Relaxed structures from a DFT study of a vacancy of Si in Si2N2O (Cmc21)

They can include metastable forms and reference structures, such as a clean host or a free molecule. Learned potentials proposed many of the starting structures, and made any amorphous part.

A periodic cell (N64O32Si63, charge -2), relaxed in HSE06:
159
Lattice="4.4423 8.2515 -9.7118 -4.4423 -8.2515 -9.7118 -13.327 -2.7505 0" pbc="T T T"
N -1.901 -0.737 -18.7
Si -11.734 -3.606 -17.006
Si -1.529 -0.914 -17.031
Si -10.483 -0.832 -16.995
Si -7.336 -0.825 -16.989
O -13.289 -4.003 -16.786
O -8.909 -1.156 -16.765
N -6.424 -2.091 -16.256
N -1.899 0.571 -16.327
N -11.395 -2.089 -16.249
N -2.484 -2.107 -16.25
N -6.989 0.684 -16.227
Si -1.598 0.91 -14.667
Si -10.446 -4.668 -14.57
Si -7.306 -4.682 -14.578
Si -11.777 -1.932 -14.572
Si -6.024 -1.944 -14.584
Si -2.858 -1.873 -14.577
Si -10.506 0.812 -14.559
Si -7.361 0.815 -14.555
N -2.462 2.43 -14.598
O -4.453 -1.636 -14.379
O -0.014 1.146 -14.357
O -8.874 -4.35 -14.336
O -8.936 1.095 -14.313
N -10.836 -6.164 -13.804
N -11.35 -3.42 -13.819
N -6.4 -3.441 -13.795
N -2.466 -3.385 -13.808
N -10.852 -0.699 -13.803
N -6.923 -0.694 -13.802
N -2.025 -0.564 -13.839
N -6.525 2.102 -13.836
Si -3.303 3.254 -13.224
O -4.296 1.999 -12.472
Si -11.784 -3.588 -12.155
Si -5.892 1.966 -12.242
Si -10.476 -6.303 -12.127
Si -7.326 -6.33 -12.121
O -13.327 -4.021 -12.063
Si -6.012 -3.601 -12.118
Si -2.855 -3.538 -12.136
Si -10.446 -0.84 -12.136
Si -7.243 -0.836 -12.111
Si -1.571 -0.723 -12.141
Si 1.565 4.662 -12.122
Si -1.519 4.814 -12.108
O -8.903 -6.635 -11.886
O -4.431 -3.903 -11.923
O -8.846 -1.074 -11.886
O 0.016 4.38 -11.779
N -2.623 3.644 -11.573
N -15.278 -7.559 -11.376
N -11.428 -7.51 -11.366
N -10.827 -4.796 -11.373
N -11.386 -2.08 -11.376
N -2.498 -2.041 -11.387
N -10.825 0.669 -11.389
N -6.705 0.652 -11.382
N -1.763 0.703 -11.392
N -6.422 3.413 -11.398
N 1.942 6.174 -11.384
N -6.915 -4.846 -11.335
N -6.418 -2.134 -11.307
Si -2.889 3.54 -9.881
Si -1.538 0.825 -9.793
Si -16.203 -10.183 -9.714
Si -6.025 -7.451 -9.695
Si -14.924 -7.417 -9.699
Si -11.776 -7.403 -9.69
Si -10.465 -4.668 -9.699
Si -7.314 -4.718 -9.652
Si -11.763 -1.919 -9.693
Si -2.866 -1.904 -9.715
Si -10.405 0.806 -9.728
Si -7.224 0.792 -9.731
Si -6.021 3.559 -9.738
Si 1.585 6.293 -9.711
Si -1.556 6.352 -9.681
Si -6.029 -2.021 -9.61
O -8.816 1.106 -9.58
O -4.451 -7.113 -9.479
O -8.889 -4.384 -9.461
O -4.451 3.854 -9.522
O -13.351 -7.115 -9.432
O -4.458 -1.683 -9.435
O 0.027 6.611 -9.382
O 0.027 1.144 -9.337
N -15.298 -8.934 -8.954
N -10.788 -0.69 -8.958
N -2.464 2.092 -9.016
N -6.925 4.812 -8.965
N -1.989 4.811 -9.023
N 2.003 4.794 -8.958
N -11.37 -8.906 -8.933
N -10.868 -6.16 -8.926
N -6.974 -6.237 -8.921
N -11.364 -3.424 -8.936
N -2.519 -3.433 -8.94
N -6.918 -0.716 -8.92
N -1.968 -0.671 -8.934
N -6.382 2.061 -8.948
N -6.434 -3.521 -8.784
Si -2.841 1.93 -7.352
Si -10.474 -6.332 -7.255
Si -11.751 -3.576 -7.268
Si -2.906 -3.574 -7.266
Si -10.46 -0.829 -7.276
Si -1.577 -0.827 -7.285
Si -5.986 1.905 -7.285
Si -1.605 4.659 -7.348
Si 1.56 4.653 -7.297
Si -7.344 -6.451 -7.24
Si -7.302 -0.865 -7.244
O -8.926 -6.762 -7.066
O -4.412 1.595 -7.083
O -0.022 4.359 -7.114
O -13.323 -3.912 -7.029
Si -6.075 -3.72 -7.04
O -8.889 -1.117 -7.019
O -4.459 -3.913 -6.941
N -15.305 -7.583 -6.522
N -10.782 -4.795 -6.509
N -11.389 -2.062 -6.516
N -6.469 -2.143 -6.452
N -2.502 -2.072 -6.511
N -10.865 0.666 -6.517
N -6.896 0.658 -6.516
N -1.95 0.687 -6.535
N -6.356 3.418 -6.532
N -2.487 3.422 -6.539
N -6.878 -5.115 -6.261
Si -7.304 0.833 -4.852
Si -1.598 0.831 -4.862
Si -10.462 0.85 -4.853
Si -10.496 -4.641 -4.809
Si -6.097 -1.991 -4.774
Si -11.79 -1.894 -4.849
Si -2.923 -1.925 -4.849
O -8.884 1.162 -4.659
O -4.492 -1.616 -4.621
O -0.034 1.201 -4.622
O -9.009 -4.257 -4.307
N -11.49 -3.412 -4.109
N -2.534 -3.44 -4.09
N -10.845 -0.66 -4.088
N -1.975 -0.68 -4.097
N -6.949 -0.646 -4.073
N -2.515 2.069 -4.086
N -6.466 -3.403 -3.973
Si -11.781 -3.581 -2.427
Si -10.455 -0.818 -2.417
Si -7.307 -0.784 -2.405
Si -1.595 -0.827 -2.424
O -13.353 -3.881 -2.157
O -8.881 -1.136 -2.159
N -11.382 -2.07 -1.673
N -1.976 0.671 -1.657
N -6.284 -1.915 -1.637

A periodic cell (N64O32Si63, charge -3, net moment 1 μB), relaxed in HSE06:
159
Lattice="4.4423 8.2515 -9.7118 -4.4423 -8.2515 -9.7118 -13.327 -2.7505 0" pbc="T T T"
N -1.914 -0.723 -18.692
Si -11.751 -3.588 -16.996
Si -10.483 -0.82 -16.991
Si -7.328 -0.813 -16.995
Si -1.561 -0.848 -17.008
O -13.312 -3.956 -16.774
O -8.904 -1.133 -16.762
N -6.42 -2.08 -16.256
N -2.495 -2.093 -16.256
N -1.914 0.643 -16.282
N -11.386 -2.079 -16.241
N -6.977 0.696 -16.229
Si -10.442 -4.662 -14.572
Si -7.293 -4.688 -14.589
Si -11.782 -1.929 -14.568
Si -6.024 -1.932 -14.583
Si -2.861 -1.921 -14.576
Si -10.545 0.833 -14.56
Si -7.39 0.813 -14.567
Si -1.599 0.816 -14.591
O -4.451 -1.619 -14.363
O -8.863 -4.364 -14.345
O -8.965 1.112 -14.329
O -0.013 1.114 -14.348
N -2.599 1.98 -13.97
N -10.842 -6.152 -13.808
N -11.332 -3.411 -13.809
N -6.388 -3.44 -13.817
N -2.513 -3.446 -13.822
N -10.886 -0.676 -13.8
N -6.969 -0.699 -13.82
N -1.921 -0.717 -13.843
N -6.545 2.064 -13.79
Si -3.483 2.82 -12.835
Si -1.523 4.773 -12.193
Si -10.457 -6.31 -12.137
Si -7.309 -6.325 -12.14
Si -11.761 -3.6 -12.144
Si -6.015 -3.589 -12.136
Si -2.862 -3.566 -12.14
Si -7.328 -0.854 -12.139
Si -10.49 -0.841 -12.136
Si -1.537 -0.786 -12.14
Si -6.099 1.926 -12.141
Si 1.521 4.667 -12.116
O -13.291 -4.059 -12.01
O -4.498 1.781 -12.027
O -8.884 -6.651 -11.928
O -4.439 -3.901 -11.912
O -8.909 -1.167 -11.916
O -0.002 4.347 -11.695
N -2.653 3.632 -11.535
N -15.274 -7.574 -11.383
N -11.395 -7.524 -11.371
N -10.791 -4.802 -11.371
N -6.927 -4.83 -11.375
N -11.413 -2.084 -11.367
N -6.399 -2.084 -11.382
N -2.473 -2.079 -11.395
N -6.944 0.647 -11.371
N -1.776 0.65 -11.403
N -10.826 0.68 -11.394
N -6.499 3.417 -11.357
N 1.934 6.184 -11.39
Si -1.54 0.814 -9.804
Si -2.897 3.556 -9.842
Si -16.201 -10.172 -9.712
Si -14.911 -7.411 -9.708
Si -11.754 -7.399 -9.696
Si -6.031 -7.447 -9.72
Si -10.423 -4.67 -9.696
Si -7.276 -4.698 -9.668
Si -11.766 -1.938 -9.681
Si -5.999 -1.949 -9.696
Si -2.85 -1.896 -9.731
Si -10.455 0.813 -9.721
Si -7.312 0.803 -9.699
Si -6.041 3.566 -9.717
Si -1.571 6.342 -9.706
Si 1.569 6.313 -9.712
O -13.335 -7.107 -9.454
O -4.449 -7.118 -9.502
O -8.857 -4.357 -9.474
O -4.431 -1.58 -9.507
O -8.884 1.139 -9.479
O -4.469 3.857 -9.498
O 0.007 6.63 -9.405
O 0.022 1.132 -9.343
N -15.29 -8.924 -8.954
N -6.981 -6.249 -8.992
N -2.508 -3.424 -8.962
N -10.81 -0.692 -8.96
N -6.93 -0.693 -8.952
N -6.41 2.064 -8.952
N -2.463 2.085 -9.022
N -6.931 4.829 -8.951
N -1.994 4.816 -9.005
N 1.952 4.801 -8.966
N -11.372 -8.908 -8.94
N -10.845 -6.157 -8.918
N -11.331 -3.434 -8.922
N -6.353 -3.444 -8.948
N -1.929 -0.683 -8.942
Si -2.833 1.919 -7.355
Si -7.312 -6.324 -7.256
Si -2.904 -3.562 -7.288
Si -10.441 -0.824 -7.286
Si -7.278 -0.837 -7.266
Si -1.522 -0.835 -7.296
Si -5.99 1.92 -7.291
Si -1.602 4.669 -7.337
Si 1.556 4.665 -7.298
Si -10.413 -6.34 -7.247
Si -11.685 -3.596 -7.243
Si -6.084 -3.634 -7.198
O -8.886 -6.8 -7.083
O -4.412 1.607 -7.096
O -0.024 4.363 -7.091
O -13.267 -3.911 -7.021
O -4.456 -3.85 -7.024
O -8.87 -1.097 -7.042
N -7.022 -4.851 -6.63
N -15.324 -7.578 -6.525
N -10.708 -4.808 -6.457
N -11.34 -2.071 -6.514
N -6.378 -2.053 -6.528
N -2.428 -2.085 -6.527
N -10.862 0.669 -6.529
N -6.916 0.696 -6.53
N -1.918 0.684 -6.549
N -6.36 3.435 -6.535
N -2.484 3.418 -6.55
Si -11.743 -1.916 -4.853
Si -2.889 -1.888 -4.881
Si -10.459 0.833 -4.863
Si -7.304 0.839 -4.86
Si -1.557 0.829 -4.874
Si -5.971 -1.932 -4.841
O -4.405 -1.382 -4.751
Si -10.423 -4.696 -4.739
O -8.887 1.169 -4.657
O 0.013 1.183 -4.635
N -11.41 -3.421 -4.095
N -6.16 -3.351 -4.077
N -2.579 -3.416 -4.091
N -10.813 -0.679 -4.096
N -1.906 -0.685 -4.118
N -6.921 -0.637 -4.098
N -2.481 2.065 -4.106
O -8.977 -4.498 -4.028
Si -11.781 -3.561 -2.422
Si -10.431 -0.823 -2.424
Si -7.278 -0.799 -2.434
Si -1.59 -0.828 -2.44
O -13.349 -3.871 -2.175
O -8.861 -1.125 -2.178
N -11.363 -2.065 -1.668
N -6.32 -1.967 -1.651
N -1.958 0.671 -1.688
